Relaxed structures: F-43m GaAs(100) on Pnma SrSnO3(010)

2 cells of GaAs(100) on 1 of SrSnO3(010), with [001] along [001]; the film is strained by +1.2% and +1.2% in the plane and −1.1% along its normal. The learned potential PET-MAD placed the film on the substrate, for up to three pairs of terminations. DFT then relaxed up to 6 Å on each side of the interface, with the rest of the substrate held and the rest of the film rigid, and the same atoms of each slab alone.

The interface (16 As, 16 Ga, 30 O, 10 Sn and 10 Sr atoms), relaxed in r2SCAN+rVV10:
82
Lattice="5.7181 0 0 0 5.7189 0 0 0 53.76" pbc="T T F"
O 0.296 0.087 6.504
O 2.564 2.946 6.505
Sr 0.093 2.667 6.68
Sr 2.773 5.524 6.68
O 4.036 1.17 8.304
O 4.541 4.031 8.301
Sn 2.87 2.846 8.518
Sn 5.71 5.705 8.517
O 1.186 1.665 8.797
O 1.673 4.523 8.795
O 3.232 2.777 10.547
O 5.347 5.635 10.546
Sr 2.837 0.162 10.575
Sr 0.024 3.024 10.574
O 1.242 1.615 12.286
O 1.617 4.475 12.286
Sn 0 0 12.568
Sn 2.859 2.859 12.568
O 4.101 1.244 12.851
O 4.476 4.103 12.851
O 0.38 0.071 14.589
Sr 5.689 2.712 14.589
O 2.479 2.93 14.589
Sr 2.888 5.571 14.589
O 4.101 1.244 16.327
O 4.476 4.103 16.327
Sn 0 0 16.609
Sn 2.859 2.859 16.609
O 1.242 1.615 16.891
O 1.617 4.475 16.891
Sr 2.83 0.148 18.629
O 3.24 2.789 18.629
Sr 0.029 3.007 18.629
O 5.338 5.648 18.629
O 1.255 1.609 20.324
O 1.616 4.474 20.423
Sn 5.716 0.013 20.642
Sn 2.866 2.858 20.645
O 4.111 1.249 20.88
O 4.471 4.113 20.942
O 0.371 0.183 22.658
O 2.485 2.722 22.658
Sr 5.712 2.738 22.657
Sr 2.866 5.665 22.666
O 4.364 4.204 24.179
O 4.214 1.344 24.431
Sn 2.906 2.906 24.64
Sn 5.676 5.638 24.637
O 1.55 4.403 24.714
O 1.326 1.526 25.075
Ga 1.422 1.417 26.91
As 3.072 2.987 27.491
As 5.547 5.508 27.49
Ga 4.307 1.386 28.921
Ga 1.453 4.251 28.89
As 0.039 2.81 30.313
As 2.859 5.691 30.317
Ga 1.448 1.392 31.72
Ga 4.309 4.249 31.693
As 2.878 2.821 33.102
As 0.019 5.68 33.102
Ga 4.308 1.391 34.499
Ga 1.449 4.25 34.499
As 0.019 2.821 35.895
As 2.878 5.68 35.895
Ga 1.449 1.391 37.292
Ga 4.308 4.25 37.292
As 2.878 2.821 38.688
As 0.019 5.68 38.688
Ga 4.308 1.391 40.085
Ga 1.449 4.25 40.085
As 0.019 2.821 41.481
As 2.878 5.68 41.481
Ga 1.449 1.391 42.878
Ga 4.308 4.25 42.878
As 2.875 2.822 44.267
As 0.019 5.683 44.264
Ga 4.305 1.389 45.695
Ga 1.446 4.255 45.7
As 2.684 0.159 47.187
As 0.205 2.635 47.185
Ga 4.299 4.253 47.269

The strained slab of F-43m GaAs(100) alone (16 As and 16 Ga atoms), relaxed in r2SCAN+rVV10:
32
Lattice="5.7181 0 0 0 5.7189 0 0 0 33.6" pbc="T T F"
Ga 1.45 1.391 6.773
As 3.068 3.009 6.9
As 5.551 5.492 6.901
Ga 4.309 1.391 8.405
Ga 1.45 4.251 8.405
As 0.02 2.821 9.825
As 2.881 5.679 9.825
Ga 1.45 1.391 11.218
Ga 4.31 4.25 11.22
As 2.881 2.82 12.615
As 0.022 5.679 12.615
Ga 4.31 1.39 14.012
Ga 1.451 4.249 14.012
As 0.022 2.82 15.408
As 2.881 5.679 15.408
Ga 1.451 1.39 16.805
Ga 4.31 4.249 16.805
As 2.881 2.82 18.201
As 0.022 5.679 18.201
Ga 4.31 1.39 19.598
Ga 1.451 4.249 19.598
As 0.022 2.82 20.994
As 2.881 5.679 20.994
Ga 1.451 1.39 22.391
Ga 4.31 4.249 22.391
As 2.877 2.821 23.779
As 0.021 5.682 23.777
Ga 4.308 1.388 25.208
Ga 1.448 4.254 25.213
As 2.686 0.158 26.7
As 0.208 2.634 26.698
Ga 4.301 4.252 26.782

The interface (16 As, 16 Ga, 30 O, 10 Sn and 10 Sr atoms), relaxed in r2SCAN+rVV10:
82
Lattice="5.7181 0 0 0 5.7189 0 0 0 56" pbc="T T F"
O 1.213 1.623 7.531
O 1.645 4.479 7.545
Sn 2.814 2.834 7.783
Sn 0.049 5.696 7.786
O 4.166 1.301 7.985
O 4.414 4.16 7.985
Sr 5.685 2.729 9.707
Sr 2.895 5.586 9.708
O 0.363 0.06 9.781
O 2.499 2.912 9.779
O 4.093 1.233 11.502
O 4.484 4.094 11.498
Sn 5.715 0 11.793
Sn 2.863 2.859 11.793
O 1.242 1.615 12.069
O 1.617 4.475 12.069
Sr 2.83 0.148 13.807
O 3.24 2.789 13.807
Sr 0.029 3.007 13.807
O 5.338 5.648 13.807
O 1.242 1.615 15.545
O 1.617 4.475 15.545
Sn 0 0 15.827
Sn 2.859 2.859 15.827
O 4.101 1.244 16.11
O 4.476 4.103 16.11
O 0.38 0.071 17.848
Sr 5.689 2.712 17.848
O 2.479 2.93 17.848
Sr 2.888 5.571 17.848
O 4.101 1.244 19.586
O 4.476 4.103 19.586
Sn 0 0 19.868
Sn 2.859 2.859 19.868
O 1.242 1.615 20.15
O 1.617 4.475 20.15
Sr 2.838 0.163 21.858
O 3.234 2.77 21.9
Sr 0.031 3.013 21.875
O 5.33 5.648 21.873
O 1.663 4.539 23.599
O 1.207 1.626 23.652
Sn 2.873 2.855 23.92
Sn 0.015 5.704 23.886
O 4.109 1.198 24.2
O 4.564 4.057 24.153
Sr 0.089 2.678 25.837
O 2.492 3.041 25.85
Sr 2.946 5.475 25.851
O 0.269 0.026 26.034
Ga 0.361 5.486 27.921
As 4.581 3.797 28.642
As 2.073 1.234 28.668
Ga 0.466 2.528 30.102
Ga 3.282 5.361 30.133
As 4.763 1.064 31.499
As 1.891 3.918 31.536
Ga 3.335 2.483 32.905
Ga 0.463 5.36 32.91
As 1.897 1.065 34.305
As 4.756 3.924 34.305
Ga 0.467 2.494 35.702
Ga 3.326 5.354 35.702
As 4.756 1.065 37.099
As 1.897 3.924 37.099
Ga 3.326 2.494 38.495
Ga 0.467 5.354 38.495
As 1.897 1.065 39.892
As 4.756 3.924 39.892
Ga 0.467 2.494 41.288
Ga 3.326 5.354 41.288
As 4.756 1.065 42.684
As 1.897 3.924 42.684
Ga 3.326 2.494 44.081
Ga 0.467 5.354 44.081
As 1.894 1.066 45.47
As 4.755 3.927 45.467
Ga 0.464 2.499 46.903
Ga 3.324 5.352 46.898
As 4.942 0.879 48.389
As 1.702 4.122 48.391
Ga 3.317 2.497 48.472

The interface (16 As, 16 Ga, 30 O, 10 Sn and 10 Sr atoms), relaxed in r2SCAN+rVV10:
82
Lattice="5.7181 0 0 0 5.7189 0 0 0 56" pbc="T T F"
O 0.296 0.087 7.044
O 2.564 2.946 7.045
Sr 0.093 2.667 7.22
Sr 2.773 5.524 7.22
O 4.036 1.17 8.844
O 4.541 4.031 8.841
Sn 2.87 2.846 9.059
Sn 5.71 5.705 9.057
O 1.186 1.665 9.337
O 1.673 4.523 9.336
Sr 2.837 0.162 11.115
O 3.232 2.777 11.087
Sr 0.024 3.024 11.115
O 5.347 5.635 11.087
O 1.242 1.615 12.827
O 1.617 4.475 12.827
Sn 0 0 13.109
Sn 2.859 2.859 13.109
O 4.101 1.244 13.391
O 4.476 4.103 13.391
O 0.38 0.071 15.129
Sr 5.689 2.712 15.129
O 2.479 2.93 15.129
Sr 2.888 5.571 15.129
O 4.101 1.244 16.867
O 4.476 4.103 16.867
Sn 0 0 17.149
Sn 2.859 2.859 17.149
O 1.242 1.615 17.431
O 1.617 4.475 17.431
Sr 2.83 0.148 19.169
O 3.24 2.789 19.169
Sr 0.029 3.007 19.169
O 5.338 5.648 19.169
O 1.265 1.591 20.914
O 1.598 4.457 20.874
Sn 2.857 2.865 21.203
Sn 0.003 5.708 21.175
O 4.124 1.26 21.445
O 4.466 4.119 21.438
Sr 5.708 2.66 23.111
Sr 2.871 5.574 23.119
O 0.457 0.069 23.212
O 2.416 3.02 23.232
O 4.098 1.304 24.628
O 4.467 4.125 24.606
Sn 5.556 5.65 25.135
Sn 2.996 2.909 25.266
O 1.198 1.927 25.432
O 1.825 4.673 25.771
As 0.467 1.394 27.059
Ga 1.885 5.168 27.61
Ga 4.249 2.744 27.73
As 3.339 0.866 29.089
As 0.359 3.872 29.095
Ga 1.821 2.338 30.421
Ga 4.762 5.285 30.578
As 0.444 0.992 31.935
As 3.268 3.793 31.857
Ga 4.71 2.39 33.292
Ga 1.851 5.249 33.292
As 3.281 0.96 34.689
As 0.422 3.819 34.689
Ga 1.851 2.39 36.085
Ga 4.71 5.249 36.085
As 0.422 0.96 37.482
As 3.281 3.819 37.482
Ga 4.71 2.39 38.878
Ga 1.851 5.249 38.878
As 3.281 0.96 40.275
As 0.422 3.819 40.275
Ga 1.851 2.39 41.671
Ga 4.71 5.249 41.671
As 0.422 0.96 43.068
As 3.281 3.819 43.068
Ga 4.723 2.372 44.464
Ga 1.833 5.263 44.471
As 3.28 0.962 45.884
As 0.417 3.816 45.884
Ga 2.213 2.75 47.187
Ga 4.343 4.882 47.182
As 3.239 3.861 48.964

The strained slab of F-43m GaAs(100) alone (16 As and 16 Ga atoms), relaxed in r2SCAN+rVV10:
32
Lattice="5.7181 0 0 0 5.7189 0 0 0 36" pbc="T T F"
As 0.389 0.936 6.513
Ga 5.055 1.991 8.292
Ga 1.445 5.602 8.291
As 3.249 0.937 9.602
As 0.391 3.796 9.602
Ga 1.833 2.379 11.021
Ga 4.665 5.212 11.021
As 0.39 0.935 12.411
As 3.249 3.795 12.428
Ga 4.678 2.364 13.812
Ga 1.819 5.223 13.812
As 3.248 0.934 15.209
As 0.389 3.794 15.209
Ga 1.819 2.364 16.605
Ga 4.678 5.223 16.605
As 0.389 0.934 18.002
As 3.248 3.794 18.002
Ga 4.678 2.364 19.398
Ga 1.819 5.223 19.398
As 3.248 0.934 20.795
As 0.389 3.794 20.795
Ga 1.819 2.364 22.191
Ga 4.678 5.223 22.191
As 0.389 0.934 23.588
As 3.248 3.794 23.588
Ga 4.691 2.346 24.984
Ga 1.801 5.238 24.991
As 3.248 0.936 26.404
As 0.385 3.79 26.404
Ga 2.181 2.725 27.706
Ga 4.311 4.856 27.702
As 3.207 3.835 29.484
